Relaxed structures: Al0.8125Ga0.1875P0.375Sb0.625/GaP0.25Sb0.75 on InP(001)

Each layer is strained to the substrate's lattice, and an alloy is one quasirandom cell.

Bulk Al0.8125Ga0.1875P0.375Sb0.625, strained in its (001) plane (13 Al, 3 Ga, 6 P and 10 Sb atoms), relaxed in r2SCAN+rVV10:
32
Lattice="8.3226 0 0 0 8.3226 0 0 0 11.7638" pbc="T T T"
Al 0.152 4.324 0.787
Al 0.151 8.159 0.785
Al 3.982 4.175 0.949
Al 3.98 8.31 0.946
P 2.01 4.209 2.309
Sb 6.281 4.201 2.265
P 2.011 8.275 2.305
Sb 6.278 8.281 2.259
Al 1.931 2.077 3.547
Al 2.048 6.245 3.678
Al 6.427 2.076 3.771
Ga 6.249 6.244 3.863
P 4.115 6.239 5.032
P 0.072 2.073 5.071
Sb 4.129 2.082 5.08
P 0.029 6.25 5.058
Al 0.023 4.174 6.323
Ga 0.032 8.307 6.365
Al 4.148 4.353 6.479
Al 4.153 8.13 6.469
Sb 2.03 4.226 7.995
Sb 6.297 4.218 8.013
Sb 2.048 8.26 8.003
Sb 6.295 8.268 8.015
Al 2.077 2.085 9.475
Al 6.242 2.084 9.56
Al 1.912 6.239 9.656
Ga 6.423 6.242 9.706
Sb 0.045 2.081 11.117
Sb 4.109 2.081 11.121
P 0.058 6.241 11.125
Sb 4.134 6.243 11.096

A superlattice of the two layers (20 Al, 28 Ga, 17 P and 31 Sb atoms), relaxed in r2SCAN:
96
Lattice="8.3226 0 0 0 8.3226 0 0 0 35.5973" pbc="T T T"
Al 0.168 0.093 0.725
Al 0.2 4.055 0.669
Al 3.93 4.177 0.852
Al 3.965 8.311 0.917
Sb 6.279 4.166 2.133
Sb 6.281 0 2.201
P 2 4.162 2.263
P 2.003 8.318 2.28
Al 1.954 2.08 3.558
Al 2.015 6.24 3.611
Al 6.393 2.099 3.745
Ga 6.285 6.23 3.752
P 4.124 6.233 4.948
P 0.054 2.082 5.039
P 0.023 6.24 5.023
Sb 4.131 2.089 5.101
Al 0.016 4.173 6.31
Ga 0.018 8.307 6.343
Al 4.151 8.106 6.437
Al 4.146 4.378 6.459
Sb 2.028 4.232 7.988
Sb 6.29 4.223 8.006
Sb 2.044 8.254 7.993
Sb 6.283 8.262 8.006
Al 2.076 2.089 9.482
Al 6.235 2.085 9.558
Al 1.91 6.235 9.67
Ga 6.423 6.24 9.71
Sb 0.034 2.087 11.135
Sb 4.112 2.089 11.139
P 0.05 6.235 11.142
Sb 4.138 6.238 11.117
Al 0.129 4.332 12.6
Al 0.143 8.153 12.569
Al 3.983 8.312 12.727
Al 4 4.177 12.757
P 2.012 4.22 14.095
Sb 6.276 4.22 14.148
P 2.011 8.27 14.079
Sb 6.275 8.278 14.067
Al 1.92 2.078 15.307
Al 2.063 6.252 15.49
Al 6.454 2.048 15.613
Ga 6.221 6.294 15.753
Sb 4.099 2.058 16.834
P 0.121 2.052 16.89
P 0.065 6.272 16.881
P 4.07 6.283 16.944
Ga 0.06 4.179 18.115
Ga 0.159 8.299 18.249
Ga 4.112 4.277 18.262
Ga 3.977 8.234 18.386
Sb 6.296 4.16 19.714
Sb 6.278 8.316 19.73
Sb 2.03 4.174 19.808
P 2.019 8.318 19.79
Ga 1.953 1.943 21.244
Ga 2.03 6.397 21.213
Ga 6.399 2.073 21.323
Ga 6.284 6.237 21.289
P 0.027 2.045 22.727
Sb 4.158 2.054 22.721
Sb 4.141 6.264 22.795
Sb 0.017 6.255 22.869
Ga 0 0.188 24.245
Ga 0.026 3.953 24.214
Ga 4.144 4.116 24.318
Ga 4.168 0.041 24.355
Sb 2.059 0.084 25.877
Sb 6.271 0.084 25.873
Sb 2.06 4.063 25.878
Sb 6.268 4.069 25.868
Ga 2.057 6.235 27.311
Ga 6.27 6.255 27.322
Ga 2.084 2.073 27.601
Ga 6.238 2.051 27.607
P 4.149 2.05 28.908
P 0.011 2.053 28.905
Sb 0.01 6.263 28.904
Sb 4.155 6.258 28.892
Ga 4.178 3.98 30.286
Ga 8.308 4.005 30.259
Ga 0.106 0.154 30.377
Ga 4.046 0.173 30.402
P 2.056 0.117 31.784
Sb 2.066 4.107 31.8
Sb 6.257 0.089 31.899
Sb 6.263 4.067 31.896
Ga 2.081 6.422 33.079
Ga 1.974 1.965 33.342
Ga 6.224 6.243 33.356
Ga 6.411 2.072 33.615
Sb 0.096 6.265 34.77
Sb 4.046 6.277 34.83
P 0.127 2.048 34.91
Sb 4.093 2.054 34.917
